Relaxed structures from a DFT study of gaseous TiCpBr3; name: tribromo(cyclopentadienyl)titanium

They can include metastable forms and fragments. An ion may have rearranged or come apart. Learned potentials proposed many of the starting structures.

The neutral form of TiCpBr3 (3 Br, 5 C, 5 H and 1 Ti atoms, singlet), relaxed in ωB97X-D3(BJ):
14
pbc="F F F"
Ti 0.251 -0.797 -0.846
C 0.989 0.524 0.905
C -0.034 -0.314 1.417
C -1.236 0.006 0.745
C -0.963 1.066 -0.164
C 0.408 1.391 -0.058
H 2.046 0.48 1.17
H 0.097 -1.103 2.154
H -2.193 -0.501 0.863
H -1.677 1.51 -0.856
H 0.938 2.135 -0.649
Br -1.554 -1.319 -2.267
Br 0.965 -2.907 -0.075
Br 1.963 -0.17 -2.339

The cation of TiCpBr3 (3 Br, 5 C, 5 H and 1 Ti atoms, charge +1, doublet), relaxed in ωB97X-D3(BJ):
14
pbc="F F F"
Ti 0.157 -0.714 -0.874
C 0.524 -0.018 1.3
C -0.867 -0.232 1.126
C -1.337 0.688 0.147
C -0.233 1.463 -0.289
C 0.919 1.024 0.421
H 1.184 -0.59 1.953
H -1.468 -0.982 1.642
H -2.358 0.763 -0.229
H -0.26 2.238 -1.056
H 1.933 1.41 0.301
Br -0.824 -0.469 -2.926
Br 0.2 -3.077 -0.313
Br 2.43 -1.504 -1.201

The anion of TiCpBr3 (3 Br, 5 C, 5 H and 1 Ti atoms, charge -1, doublet), relaxed in ωB97X-D3(BJ):
14
pbc="F F F"
Ti 0.531 -0.957 0.455
C 0.626 1.219 -0.554
C -0.146 1.336 0.617
C -1.29 0.5 0.477
C -1.229 -0.116 -0.799
C -0.029 0.307 -1.428
H 1.604 1.667 -0.724
H 0.128 1.891 1.513
H -2.044 0.322 1.243
H -1.929 -0.854 -1.189
H 0.356 -0.045 -2.385
Br 2.947 -1.084 -0.163
Br -0.202 -3.273 -0.004
Br 0.676 -0.912 2.941
